Relaxed structures from a DFT study of Mg at the coincidence interface of Cu(111) with N-terminated TiN(111)

They can include metastable forms and reference structures, such as a clean host or a free molecule. Learned potentials proposed many of the starting structures, and made any amorphous part.

A periodic cell (Cu83MgN36Ti27), relaxed in r2SCAN with the first 30 atoms held:
147
Lattice="7.5849 4.3791 0 -7.5849 4.3791 0 0 0 22.9093" pbc="T T T"
Ti -0.851 1.461 18.439
Ti -3.37 2.925 18.439
Ti 1.687 2.925 18.439
Ti -5.907 4.39 18.439
Ti -0.851 4.391 18.439
Ti 4.206 4.391 18.439
Ti -3.379 5.839 18.439
Ti 1.677 5.84 18.439
Ti -0.841 7.304 18.439
N -5.062 2.926 19.383
N -0.005 2.925 19.383
N 5.052 2.926 19.383
N -0.005 0.006 19.515
N -2.533 1.466 19.525
N 2.523 1.466 19.525
N -2.533 4.385 19.515
N 2.523 4.385 19.515
N -0.005 5.845 19.525
Cu -1.255 0.756 21.129
Cu -2.557 2.927 21.129
Cu 2.499 2.927 21.129
Cu -6.315 5.093 21.129
Cu -3.784 5.135 21.129
Cu -1.259 5.093 21.129
Cu 1.273 5.135 21.129
Cu 3.798 5.093 21.129
Cu -0.029 7.306 21.129
Cu -5.062 2.926 21.278
Cu -0.005 2.925 21.278
Cu 5.052 2.926 21.278
Cu -1.352 2.192 0.304
Cu 1.195 2.181 0.316
Cu 3.705 2.194 0.303
Cu -5.126 4.394 0.311
Cu -2.603 4.382 0.265
Cu -0.069 4.393 0.31
Cu 2.454 4.381 0.265
Cu 4.987 4.394 0.311
Cu 7.51 4.381 0.265
Cu -1.332 6.56 0.316
Cu 1.178 6.572 0.304
Cu 3.723 6.561 0.317
Cu -0.146 1.455 2.356
Cu 2.384 1.461 2.37
Cu -3.933 3.652 2.359
Cu -1.412 3.652 2.351
Cu 1.123 3.651 2.358
Cu 3.644 3.654 2.355
Cu 6.18 3.65 2.358
Cu -2.676 5.836 2.355
Cu -0.143 5.839 2.37
Cu 2.383 5.834 2.357
Cu 4.912 5.839 2.372
Cu 1.116 8.032 2.353
Cu 1.052 0.729 4.418
Cu -2.742 2.919 4.413
Cu -0.213 2.917 4.411
Cu 2.316 2.92 4.414
Cu 4.842 2.92 4.416
Cu -4.006 5.109 4.417
Cu -1.479 5.109 4.41
Cu 1.055 5.104 4.418
Cu 3.581 5.108 4.424
Cu 6.109 5.105 4.416
Cu -0.212 7.296 4.412
Cu 2.317 7.297 4.412
Cu -1.55 2.184 6.464
Cu 0.987 2.189 6.475
Cu 3.502 2.189 6.474
Cu -5.332 4.374 6.475
Cu -2.812 4.379 6.46
Cu -0.282 4.379 6.464
Cu 2.253 4.371 6.472
Cu 4.782 4.38 6.486
Cu 7.31 4.371 6.462
Cu -1.548 6.569 6.47
Cu 0.981 6.559 6.466
Cu 3.514 6.568 6.48
Cu -0.354 1.449 8.501
Cu -4.117 3.647 8.55
Cu -1.625 3.645 8.502
Cu 3.447 3.635 8.547
Cu 0.922 3.656 8.537
Cu 6.004 3.65 8.546
Cu -2.902 5.835 8.513
Cu -0.38 5.842 8.537
Cu 2.174 5.816 8.518
Cu 0.925 7.997 8.515
Cu 2.158 1.45 8.562
Cu 4.696 5.842 8.565
Cu 0.769 0.63 10.53
Cu -0.452 2.905 10.464
Cu 4.72 2.904 10.5
Cu -1.727 5.076 10.549
Cu 0.785 5.168 10.541
Cu 2.172 7.285 10.501
Cu -4.236 5.099 10.584
Cu 3.355 5.093 10.574
Cu 5.869 5.101 10.576
Cu -2.918 2.897 10.71
Cu -0.387 7.268 10.706
Mg 2.007 2.907 10.933
N -2.487 1.458 12.286
N 0.095 2.919 12.317
N -7.549 4.388 12.289
N -2.489 4.383 12.28
N 2.583 4.381 12.3
N -4.998 5.837 12.308
N 0.041 5.834 12.29
N -5.016 2.922 12.371
N -2.503 7.301 12.378
Ti -1.626 2.923 13.305
Ti 5.94 4.387 13.338
Ti -1.643 5.838 13.327
Ti 3.412 5.838 13.348
Ti 0.881 7.304 13.317
Ti 0.889 1.448 13.364
Ti 3.434 2.923 13.423
Ti -4.172 4.386 13.354
Ti 0.888 4.396 13.365
N -0.813 1.466 14.656
N -3.329 2.922 14.658
N 1.714 2.923 14.672
N -5.869 4.38 14.666
N -0.813 4.38 14.654
N 4.245 4.391 14.674
N -3.338 5.834 14.674
N 1.716 5.844 14.665
N -0.811 7.301 14.662
Ti -2.502 1.461 15.884
Ti -5.038 2.923 15.889
Ti 0.028 2.923 15.89
Ti -7.563 4.381 15.89
Ti -2.501 4.386 15.883
Ti 2.547 4.38 15.903
Ti -5.039 5.846 15.904
Ti 0.021 5.845 15.888
Ti -2.502 7.302 15.9
N 0.854 1.463 17.12
N -1.675 2.924 17.114
N 3.383 2.924 17.123
N -4.198 4.382 17.117
N 0.854 4.386 17.12
N 5.914 4.386 17.121
N -1.671 5.842 17.121
N 3.387 5.846 17.117
N 0.855 7.303 17.118

A periodic cell (Cu83MgN36Ti27), relaxed in r2SCAN with the first 30 atoms held:
147
Lattice="7.5849 4.3791 0 -7.5849 4.3791 0 0 0 22.9093" pbc="T T T"
Ti -0.851 1.461 18.439
Ti -3.37 2.925 18.439
Ti 1.687 2.925 18.439
Ti -5.907 4.39 18.439
Ti -0.851 4.391 18.439
Ti 4.206 4.391 18.439
Ti -3.379 5.839 18.439
Ti 1.677 5.84 18.439
Ti -0.841 7.304 18.439
N -5.062 2.926 19.383
N -0.005 2.925 19.383
N 5.052 2.926 19.383
N -0.005 0.006 19.515
N -2.533 1.466 19.525
N 2.523 1.466 19.525
N -2.533 4.385 19.515
N 2.523 4.385 19.515
N -0.005 5.845 19.525
Cu -1.255 0.756 21.129
Cu -2.557 2.927 21.129
Cu 2.499 2.927 21.129
Cu -6.315 5.093 21.129
Cu -3.784 5.135 21.129
Cu -1.259 5.093 21.129
Cu 1.273 5.135 21.129
Cu 3.798 5.093 21.129
Cu -0.029 7.306 21.129
Cu -5.062 2.926 21.278
Cu -0.005 2.925 21.278
Cu 5.052 2.926 21.278
Cu -0.005 0.005 0.267
Cu -1.282 2.195 0.311
Cu 1.264 2.184 0.311
Cu 3.775 2.195 0.312
Cu -5.055 4.396 0.312
Cu -2.534 4.384 0.267
Cu 0.001 4.396 0.311
Cu 2.523 4.385 0.267
Cu 5.057 4.396 0.312
Cu -1.264 6.563 0.312
Cu 1.246 6.574 0.313
Cu 3.793 6.564 0.313
Cu -2.532 1.467 2.373
Cu -0.006 1.461 2.359
Cu 2.522 1.467 2.373
Cu -6.328 3.657 2.362
Cu -3.794 3.657 2.362
Cu -1.272 3.658 2.359
Cu 1.264 3.657 2.358
Cu 3.786 3.658 2.362
Cu 6.32 3.656 2.361
Cu -2.535 5.841 2.362
Cu -0.005 5.844 2.373
Cu 2.523 5.841 2.362
Cu -1.266 0.737 4.421
Cu 1.26 0.737 4.422
Cu -5.06 2.926 4.429
Cu -2.531 2.927 4.421
Cu -0.003 2.926 4.418
Cu 2.524 2.927 4.421
Cu 5.053 2.927 4.427
Cu -3.801 5.118 4.421
Cu -1.268 5.115 4.421
Cu 1.261 5.115 4.422
Cu 3.793 5.119 4.421
Cu -0.004 7.3 4.421
Cu -3.786 2.199 6.49
Cu -1.268 2.197 6.482
Cu 1.262 2.196 6.482
Cu 3.78 2.2 6.49
Cu -5.064 4.394 6.49
Cu -2.543 4.393 6.46
Cu -0.002 4.388 6.482
Cu 2.539 4.394 6.46
Cu 5.062 4.394 6.489
Cu -1.265 6.566 6.489
Cu 1.257 6.568 6.491
Cu -0.002 8.751 6.46
Cu -0.007 1.423 8.508
Cu -3.794 3.667 8.538
Cu -1.302 3.684 8.508
Cu 1.305 3.676 8.508
Cu 3.8 3.68 8.536
Cu -2.553 5.843 8.536
Cu 2.535 5.843 8.538
Cu -1.251 8.018 8.536
Cu 1.255 8.032 8.538
Cu -2.514 1.479 8.597
Cu 2.509 1.476 8.597
Cu 0 5.828 8.598
Cu -5.059 2.927 10.491
Mg -0.002 2.928 10.522
Cu 5.055 2.927 10.491
Cu 2.599 2.933 10.634
Cu -3.813 5.102 10.641
Cu 3.787 5.14 10.642
Cu 6.287 5.051 10.633
Cu -1.308 5.176 10.634
Cu 0.019 7.297 10.641
Cu -2.56 2.931 10.651
Cu -6.312 5.089 10.652
Cu 1.281 5.14 10.651
N -0.002 0.013 12.246
N -2.523 4.381 12.246
N 2.52 4.381 12.246
N -2.523 1.47 12.254
N 2.518 1.468 12.254
N -0.001 5.836 12.255
N -5.058 2.924 12.386
N 5.055 2.925 12.387
N -0.002 2.925 12.469
Ti 3.366 2.926 13.342
Ti -4.213 4.392 13.335
Ti 5.899 4.389 13.342
Ti -1.686 5.843 13.341
Ti 3.372 5.84 13.335
Ti 0.835 7.306 13.335
Ti 0.849 1.452 13.357
Ti -1.703 2.926 13.357
Ti 0.849 4.4 13.357
N -0.848 1.462 14.669
N -3.374 2.926 14.66
N 1.687 2.926 14.669
N -5.902 4.385 14.66
N -0.848 4.389 14.669
N 4.209 4.388 14.657
N -3.375 5.842 14.657
N 1.683 5.845 14.66
N -0.843 7.305 14.657
Ti -0.005 0.003 15.89
Ti 2.529 1.465 15.89
Ti -5.06 2.926 15.886
Ti -0.003 2.925 15.896
Ti 5.053 2.926 15.884
Ti -2.534 4.389 15.89
Ti 2.529 4.386 15.89
Ti -0.005 5.848 15.89
Ti 5.051 5.841 15.89
N 0.841 1.463 17.117
N -1.693 2.925 17.117
N 3.365 2.925 17.117
N -4.217 4.387 17.119
N 0.84 4.388 17.117
N 5.896 4.387 17.117
N -1.688 5.844 17.117
N 3.368 5.844 17.119
N 0.837 7.304 17.118

A periodic cell (Cu83MgN36Ti27), relaxed in r2SCAN with the first 30 atoms held:
147
Lattice="7.5849 4.3791 0 -7.5849 4.3791 0 0 0 22.9093" pbc="T T T"
Ti -0.851 1.461 18.439
Ti -3.37 2.925 18.439
Ti 1.687 2.925 18.439
Ti -5.907 4.39 18.439
Ti -0.851 4.391 18.439
Ti 4.206 4.391 18.439
Ti -3.379 5.839 18.439
Ti 1.677 5.84 18.439
Ti -0.841 7.304 18.439
N -5.062 2.926 19.383
N -0.005 2.925 19.383
N 5.052 2.926 19.383
N -0.005 0.006 19.515
N -2.533 1.466 19.525
N 2.523 1.466 19.525
N -2.533 4.385 19.515
N 2.523 4.385 19.515
N -0.005 5.845 19.525
Cu -1.255 0.756 21.129
Cu -2.557 2.927 21.129
Cu 2.499 2.927 21.129
Cu -6.315 5.093 21.129
Cu -3.784 5.135 21.129
Cu -1.259 5.093 21.129
Cu 1.273 5.135 21.129
Cu 3.798 5.093 21.129
Cu -0.029 7.306 21.129
Cu -5.062 2.926 21.278
Cu -0.005 2.925 21.278
Cu 5.052 2.926 21.278
Cu -0.006 0.005 0.265
Cu -1.285 2.194 0.312
Cu 1.263 2.184 0.31
Cu 3.773 2.194 0.31
Cu -5.057 4.395 0.31
Cu -2.536 4.384 0.265
Cu -0.002 4.395 0.312
Cu 2.521 4.383 0.265
Cu 5.057 4.395 0.312
Cu -1.265 6.563 0.312
Cu 1.245 6.572 0.312
Cu 3.791 6.562 0.312
Cu -2.536 1.464 2.377
Cu -0.01 1.461 2.357
Cu 2.52 1.465 2.366
Cu -6.33 3.655 2.357
Cu -3.797 3.653 2.357
Cu -1.28 3.66 2.357
Cu 1.259 3.655 2.357
Cu 3.784 3.657 2.357
Cu 6.323 3.658 2.357
Cu -2.536 5.84 2.357
Cu -0.008 5.844 2.377
Cu 2.519 5.833 2.358
Cu -1.267 0.739 4.427
Cu 1.256 0.735 4.41
Cu -2.542 2.926 4.427
Cu -0.022 2.933 4.406
Cu 2.521 2.924 4.41
Cu 5.063 2.933 4.407
Cu -3.8 5.113 4.41
Cu -1.277 5.118 4.427
Cu 1.255 5.107 4.427
Cu 3.786 5.107 4.427
Cu -0.001 7.306 4.427
Cu 2.521 7.287 4.407
Cu 1.231 2.208 6.444
Cu 3.809 2.209 6.445
Cu -5.063 4.358 6.444
Cu 0.006 0.013 6.484
Cu -1.286 2.203 6.488
Cu -2.549 4.392 6.484
Cu -0.019 4.393 6.487
Cu 2.521 4.368 6.484
Cu 5.063 4.393 6.488
Cu -1.259 6.581 6.487
Cu 1.256 6.559 6.488
Cu 3.785 6.558 6.488
Cu -0.06 1.452 8.548
Cu -3.764 3.618 8.549
Cu 1.248 3.695 8.547
Cu 3.8 3.705 8.549
Cu -2.497 5.832 8.548
Cu 1.226 8.005 8.547
Cu -2.537 1.466 8.594
Mg 2.519 1.466 8.578
Cu -1.275 3.664 8.55
Cu 6.322 3.653 8.551
Cu -0.009 5.844 8.594
Cu 2.514 5.837 8.551
Cu -5.065 2.941 10.497
Cu 0.007 2.914 10.497
Cu 5.033 2.915 10.497
Cu 1.226 0.739 10.692
Cu -2.503 2.919 10.652
Cu 2.538 2.943 10.694
Cu -3.797 5.088 10.693
Cu -1.276 5.127 10.654
Cu 1.242 5.105 10.651
Cu 3.771 5.146 10.653
Cu 6.287 5.087 10.651
Cu 0.004 7.295 10.652
N -0.008 0.004 12.265
N -2.53 1.463 12.265
N 2.527 1.463 12.265
N -2.526 4.38 12.264
N 2.528 4.389 12.265
N -0.001 5.843 12.263
N -5.057 2.925 12.396
N 0 2.923 12.396
N 5.053 2.924 12.396
Ti -1.692 2.925 13.34
Ti 0.844 4.39 13.341
Ti 5.9 4.39 13.342
Ti -1.685 5.841 13.34
Ti 3.373 5.84 13.341
Ti 0.837 7.304 13.339
Ti 0.843 1.462 13.351
Ti 3.366 2.926 13.351
Ti -4.213 4.389 13.352
N -0.847 1.463 14.664
N -3.372 2.924 14.665
N 1.684 2.925 14.664
N -5.903 4.385 14.664
N -0.847 4.386 14.663
N 4.21 4.386 14.665
N -3.374 5.843 14.664
N 1.681 5.843 14.663
N -0.843 7.304 14.664
Ti -0.003 0.005 15.891
Ti -2.532 1.465 15.891
Ti 2.525 1.465 15.893
Ti -5.06 2.925 15.892
Ti -0.003 2.925 15.891
Ti 5.053 2.924 15.892
Ti -2.532 4.385 15.891
Ti 2.524 4.384 15.891
Ti -0.004 5.844 15.891
N 0.84 1.464 17.119
N -1.691 2.924 17.118
N 3.365 2.925 17.119
N -4.217 4.386 17.119
N 0.839 4.387 17.118
N 5.896 4.387 17.118
N -1.688 5.843 17.119
N 3.368 5.843 17.118
N 0.837 7.303 17.118

A periodic cell (Cu83MgN36Ti27), relaxed in r2SCAN with the first 30 atoms held:
147
Lattice="7.5849 4.3791 0 -7.5849 4.3791 0 0 0 22.9093" pbc="T T T"
Ti -0.851 1.461 18.439
Ti -3.37 2.925 18.439
Ti 1.687 2.925 18.439
Ti -5.907 4.39 18.439
Ti -0.851 4.391 18.439
Ti 4.206 4.391 18.439
Ti -3.379 5.839 18.439
Ti 1.677 5.84 18.439
Ti -0.841 7.304 18.439
N -5.062 2.926 19.383
N -0.005 2.925 19.383
N 5.052 2.926 19.383
N -0.005 0.006 19.515
N -2.533 1.466 19.525
N 2.523 1.466 19.525
N -2.533 4.385 19.515
N 2.523 4.385 19.515
N -0.005 5.845 19.525
Cu -1.255 0.756 21.129
Cu -2.557 2.927 21.129
Cu 2.499 2.927 21.129
Cu -6.315 5.093 21.129
Cu -3.784 5.135 21.129
Cu -1.259 5.093 21.129
Cu 1.273 5.135 21.129
Cu 3.798 5.093 21.129
Cu -0.029 7.306 21.129
Cu -5.062 2.926 21.278
Cu -0.005 2.925 21.278
Cu 5.052 2.926 21.278
Cu -0.004 0.006 0.267
Cu -1.28 2.197 0.309
Cu 1.266 2.185 0.309
Cu 3.774 2.197 0.309
Cu -5.055 4.397 0.312
Cu -2.533 4.387 0.267
Cu 0.001 4.399 0.309
Cu 2.525 4.387 0.264
Cu 5.06 4.399 0.311
Cu -1.264 6.565 0.312
Cu 1.246 6.575 0.31
Cu 3.795 6.566 0.311
Cu 1.266 3.66 2.35
Cu -2.525 1.473 2.37
Cu -0.003 1.464 2.356
Cu 2.525 1.468 2.37
Cu -6.326 3.655 2.357
Cu -3.791 3.66 2.363
Cu -1.27 3.664 2.356
Cu 3.789 3.663 2.356
Cu 6.322 3.66 2.363
Cu -2.538 5.847 2.357
Cu -0.005 5.849 2.37
Cu 2.526 5.845 2.356
Cu -1.258 0.745 4.425
Cu -5.057 2.926 4.426
Cu -2.523 2.936 4.425
Cu 0 2.933 4.407
Cu 2.529 2.932 4.408
Cu 5.051 2.935 4.427
Cu -6.321 5.106 4.407
Cu -3.799 5.123 4.427
Cu -1.279 5.13 4.407
Cu 1.264 5.121 4.409
Cu 3.805 5.129 4.404
Cu -0.002 7.305 4.427
Cu 1.267 2.172 6.443
Cu -0.025 4.413 6.443
Cu 2.56 4.411 6.432
Cu 0.004 0.003 6.475
Cu -3.775 2.208 6.484
Cu -1.252 2.212 6.496
Cu 3.775 2.21 6.497
Cu -5.057 4.386 6.488
Cu -2.536 4.402 6.476
Cu 5.071 4.408 6.484
Cu -1.272 6.585 6.489
Cu 1.259 6.566 6.496
Cu -6.325 3.678 8.547
Cu -3.778 3.667 8.547
Mg 1.286 3.672 8.537
Cu 3.841 3.677 8.542
Cu 6.336 3.666 8.547
Cu -2.531 5.844 8.547
Cu 2.55 5.889 8.541
Cu -0.024 1.432 8.552
Cu -2.525 1.479 8.589
Cu -1.306 3.678 8.553
Cu -5.032 5.818 8.597
Cu -0.018 5.893 8.601
Cu -5.065 2.944 10.502
Cu -0.05 2.908 10.524
Cu -2.522 7.3 10.503
Cu 1.249 0.782 10.642
Cu -1.264 5.134 10.644
Cu 3.762 5.134 10.631
Cu 6.283 5.094 10.649
Cu -2.53 2.921 10.652
Cu 2.57 2.917 10.688
Cu -3.797 5.095 10.652
Cu 1.248 5.129 10.697
Cu 0.019 7.33 10.653
N -0.001 0.004 12.255
N -2.531 1.462 12.261
N 2.527 1.463 12.272
N -2.531 4.383 12.256
N 2.525 4.381 12.259
N -0.005 5.842 12.273
N -5.059 2.923 12.398
N 0.002 2.926 12.412
N 5.051 2.922 12.399
Ti 0.844 1.457 13.344
Ti -1.695 2.924 13.34
Ti -4.214 4.391 13.341
Ti 5.9 4.389 13.339
Ti -1.685 5.839 13.338
Ti 3.372 5.838 13.339
Ti 0.834 7.304 13.342
Ti 3.364 2.925 13.355
Ti 0.844 4.39 13.356
N -0.848 1.462 14.664
N -3.372 2.924 14.663
N 1.684 2.924 14.668
N -5.903 4.385 14.664
N -0.849 4.385 14.666
N 4.21 4.386 14.663
N -3.375 5.841 14.665
N 1.683 5.843 14.664
N -0.844 7.304 14.663
Ti -0.004 0.005 15.89
Ti -2.532 1.463 15.89
Ti 2.524 1.464 15.894
Ti -5.061 2.924 15.89
Ti -0.003 2.924 15.893
Ti 5.053 2.925 15.891
Ti -2.533 4.385 15.89
Ti 2.525 4.386 15.893
Ti -0.004 5.844 15.892
N 0.839 1.464 17.119
N -1.692 2.925 17.117
N 3.365 2.925 17.118
N -4.216 4.386 17.119
N 0.839 4.387 17.119
N 5.896 4.386 17.118
N -1.689 5.843 17.118
N 3.369 5.844 17.119
N 0.837 7.304 17.118

A slab (Cu84MgN36Ti27), relaxed in r2SCAN with the first 30 atoms held:
148
Lattice="7.5849 4.3791 0 -7.5849 4.3791 0 0 0 34.14" pbc="T T F"
Ti -0.851 1.46 12.562
Ti -3.37 2.925 12.562
Ti 1.687 2.925 12.562
Ti -5.908 4.39 12.562
Ti -0.851 4.39 12.562
Ti 4.206 4.39 12.562
Ti -3.38 5.839 12.562
Ti 1.677 5.839 12.562
Ti -0.842 7.304 12.562
N -5.062 2.925 13.506
N -0.005 2.925 13.506
N 5.052 2.925 13.506
N -0.005 0.006 13.638
N -2.534 1.465 13.649
N 2.523 1.465 13.649
N -2.534 4.385 13.638
N 2.523 4.385 13.638
N -0.005 5.844 13.649
Cu -1.256 0.756 15.253
Cu -2.558 2.927 15.253
Cu 2.499 2.927 15.253
Cu -6.316 5.093 15.253
Cu -3.784 5.134 15.253
Cu -1.259 5.093 15.253
Cu 1.273 5.135 15.253
Cu 3.798 5.093 15.253
Cu -0.029 7.306 15.253
Cu -5.062 2.925 15.401
Cu -0.005 2.925 15.401
Cu 5.052 2.925 15.401
Mg 1.681 2.925 5.25
N 0.005 0.022 6.511
N -2.534 1.467 6.473
N 2.496 1.513 6.453
N -5.06 2.925 6.474
N 0.05 2.925 6.453
N 5.032 2.925 6.512
N 2.496 4.337 6.453
N -2.534 4.383 6.473
N 0.004 5.828 6.511
Ti -1.694 2.924 7.301
Ti -4.217 4.382 7.301
Ti 5.893 4.386 7.336
Ti -1.692 5.842 7.337
Ti 3.367 5.847 7.301
Ti 0.84 7.304 7.337
Ti 0.815 1.425 7.443
Ti 3.413 2.924 7.443
Ti 0.815 4.424 7.442
N -0.848 1.47 8.805
N -3.375 2.925 8.779
N -5.9 4.388 8.806
N -0.848 4.38 8.806
N 4.203 4.388 8.805
N -3.382 5.84 8.805
N 1.685 5.84 8.805
N -0.847 7.304 8.82
N 1.682 2.925 8.85
Ti -2.532 1.464 9.993
Ti 2.524 1.463 10.023
Ti -5.062 2.924 9.994
Ti -0.005 2.924 10.023
Ti 5.062 2.924 10.017
Ti -2.533 4.385 9.993
Ti 2.524 4.385 10.023
Ti 7.575 4.374 10.016
Ti -0.01 5.853 10.017
N 0.837 1.463 11.241
N -1.693 2.924 11.233
N 3.369 2.924 11.241
N -4.217 4.38 11.233
N 0.837 4.385 11.241
N 5.893 4.386 11.238
N -1.692 5.841 11.238
N 3.369 5.847 11.233
N 0.841 7.303 11.237
Cu -0.004 0.009 17.307
Cu -2.533 4.388 17.307
Cu 2.524 4.388 17.307
Cu -1.281 2.199 17.353
Cu 1.266 2.187 17.353
Cu 3.776 2.199 17.353
Cu -5.054 4.399 17.352
Cu 0.003 4.399 17.353
Cu 5.059 4.399 17.353
Cu -1.263 6.566 17.353
Cu 1.247 6.578 17.353
Cu 3.794 6.566 17.353
Cu -2.533 1.471 19.422
Cu -0.006 1.466 19.407
Cu 2.524 1.471 19.422
Cu -6.328 3.664 19.407
Cu -3.792 3.662 19.407
Cu -1.271 3.664 19.407
Cu 1.265 3.662 19.407
Cu 3.785 3.664 19.407
Cu 6.321 3.662 19.407
Cu -2.534 5.846 19.407
Cu 2.523 5.845 19.407
Cu -0.004 5.851 19.422
Cu -1.265 0.744 21.478
Cu 1.261 0.744 21.479
Cu -5.058 2.934 21.469
Cu -2.53 2.935 21.478
Cu -0.002 2.935 21.47
Cu 2.526 2.935 21.478
Cu 5.055 2.934 21.469
Cu -3.794 5.123 21.478
Cu -1.267 5.123 21.479
Cu 1.263 5.123 21.478
Cu 3.789 5.123 21.479
Cu -0.002 7.314 21.478
Cu -0.002 0.016 23.542
Cu -3.795 2.207 23.541
Cu -1.265 2.207 23.541
Cu 1.262 2.207 23.541
Cu 3.791 2.207 23.541
Cu -5.059 4.395 23.541
Cu -2.531 4.396 23.542
Cu -0.002 4.395 23.541
Cu 2.526 4.396 23.542
Cu 5.055 4.395 23.541
Cu -1.267 6.586 23.541
Cu 1.263 6.586 23.541
Cu -2.527 1.48 25.599
Cu 0.001 1.479 25.6
Cu 2.529 1.48 25.599
Cu -6.32 3.669 25.601
Cu -3.792 3.669 25.601
Cu -1.263 3.669 25.601
Cu 1.265 3.669 25.601
Cu 3.794 3.669 25.601
Cu 6.322 3.669 25.601
Cu -2.527 5.858 25.6
Cu 0.001 5.859 25.599
Cu 2.529 5.858 25.6
Cu -1.265 0.749 27.641
Cu 1.264 0.749 27.641
Cu -5.057 2.939 27.641
Cu -2.529 2.939 27.641
Cu 0 2.939 27.641
Cu 2.528 2.939 27.641
Cu 5.056 2.939 27.641
Cu -3.793 5.128 27.641
Cu -1.265 5.128 27.641
Cu 1.264 5.128 27.641
Cu 3.792 5.128 27.641
Cu 0 7.318 27.641

A slab (Cu84MgN36Ti27), relaxed in r2SCAN with the first 30 atoms held:
148
Lattice="7.5849 4.3791 0 -7.5849 4.3791 0 0 0 34.14" pbc="T T F"
Ti -0.851 1.46 12.562
Ti -3.37 2.925 12.562
Ti 1.687 2.925 12.562
Ti -5.908 4.39 12.562
Ti -0.851 4.39 12.562
Ti 4.206 4.39 12.562
Ti -3.38 5.839 12.562
Ti 1.677 5.839 12.562
Ti -0.842 7.304 12.562
N -5.062 2.925 13.506
N -0.005 2.925 13.506
N 5.052 2.925 13.506
N -0.005 0.006 13.638
N -2.534 1.465 13.649
N 2.523 1.465 13.649
N -2.534 4.385 13.638
N 2.523 4.385 13.638
N -0.005 5.844 13.649
Cu -1.256 0.756 15.253
Cu -2.558 2.927 15.253
Cu 2.499 2.927 15.253
Cu -6.316 5.093 15.253
Cu -3.784 5.134 15.253
Cu -1.259 5.093 15.253
Cu 1.273 5.135 15.253
Cu 3.798 5.093 15.253
Cu -0.029 7.306 15.253
Cu -5.062 2.925 15.401
Cu -0.005 2.925 15.401
Cu 5.052 2.925 15.401
Mg -4.219 4.386 5.204
N -0.001 0.006 6.475
N -2.535 1.469 6.476
N -0.008 2.919 6.473
N 5.049 2.921 6.476
N -5.023 2.991 6.467
N -2.61 4.385 6.467
N 2.53 4.385 6.473
N -5.024 5.778 6.466
N -0.008 5.85 6.473
Ti 0.837 1.464 7.306
Ti -1.691 2.923 7.306
Ti 3.367 2.925 7.306
Ti 0.838 4.384 7.311
Ti 5.894 4.384 7.324
Ti -1.691 5.845 7.306
Ti 3.367 5.843 7.306
Ti 0.836 7.305 7.306
Ti -4.219 4.383 7.706
N -0.847 1.467 8.803
N -3.369 2.915 8.829
N 1.685 2.92 8.802
N -5.916 4.386 8.83
N -0.855 4.386 8.803
N 4.206 4.386 8.803
N 1.683 5.85 8.802
N -3.371 5.853 8.83
N -0.845 7.302 8.803
Ti 0.003 0.004 9.994
Ti -2.537 1.471 9.994
Ti 2.513 1.484 10.047
Ti -0.002 2.928 9.986
Ti 5.048 2.917 9.996
Ti -2.511 4.385 10.047
Ti 2.519 4.384 9.984
Ti -0.002 5.84 9.985
Ti 2.513 7.285 10.046
N 0.829 1.466 11.24
N -1.684 2.917 11.24
N 3.369 2.933 11.24
N -4.219 4.384 11.249
N 0.838 4.383 11.227
N 5.894 4.384 11.233
N 3.369 5.835 11.24
N -1.683 5.851 11.24
N 0.83 7.301 11.24
Cu -0.005 0.007 17.307
Cu -2.533 4.386 17.307
Cu 2.524 4.386 17.307
Cu -1.281 2.197 17.353
Cu 1.265 2.186 17.354
Cu 3.775 2.197 17.353
Cu -5.054 4.397 17.353
Cu 0.002 4.397 17.353
Cu 5.059 4.397 17.353
Cu -1.263 6.565 17.354
Cu 1.247 6.576 17.354
Cu 3.793 6.565 17.354
Cu -2.533 1.468 19.422
Cu -0.006 1.463 19.408
Cu 2.523 1.468 19.422
Cu -6.329 3.66 19.407
Cu -3.792 3.659 19.407
Cu -1.272 3.66 19.407
Cu 1.264 3.659 19.407
Cu 3.784 3.66 19.407
Cu 6.321 3.659 19.407
Cu -2.535 5.842 19.408
Cu -0.005 5.847 19.422
Cu 2.522 5.842 19.408
Cu -1.266 0.739 21.479
Cu 1.26 0.739 21.479
Cu -5.059 2.929 21.47
Cu -2.531 2.93 21.478
Cu -0.003 2.929 21.47
Cu 2.525 2.93 21.479
Cu 5.054 2.929 21.47
Cu -3.795 5.118 21.479
Cu -1.268 5.118 21.479
Cu 1.262 5.118 21.479
Cu 3.788 5.118 21.479
Cu -0.003 7.309 21.479
Cu -0.003 0.01 23.543
Cu -3.796 2.2 23.541
Cu -1.266 2.2 23.541
Cu 1.26 2.2 23.541
Cu 3.79 2.2 23.541
Cu -5.06 4.389 23.541
Cu -2.532 4.389 23.543
Cu -0.003 4.389 23.542
Cu 2.525 4.389 23.543
Cu 5.053 4.389 23.541
Cu -1.268 6.579 23.541
Cu 1.262 6.579 23.541
Cu -2.529 1.472 25.6
Cu 0 1.472 25.601
Cu 2.528 1.472 25.601
Cu -6.321 3.662 25.602
Cu -3.793 3.661 25.602
Cu -1.264 3.662 25.602
Cu 1.264 3.661 25.602
Cu 3.792 3.661 25.602
Cu 6.32 3.662 25.602
Cu -2.529 5.851 25.601
Cu 0 5.851 25.601
Cu 2.528 5.851 25.601
Cu -1.266 0.742 27.642
Cu 1.262 0.741 27.642
Cu -5.058 2.931 27.642
Cu -2.53 2.931 27.642
Cu -0.002 2.931 27.642
Cu 2.526 2.931 27.642
Cu 5.055 2.931 27.642
Cu -3.794 5.121 27.642
Cu -1.266 5.121 27.642
Cu 1.262 5.121 27.642
Cu 3.791 5.121 27.642
Cu -0.002 7.31 27.642
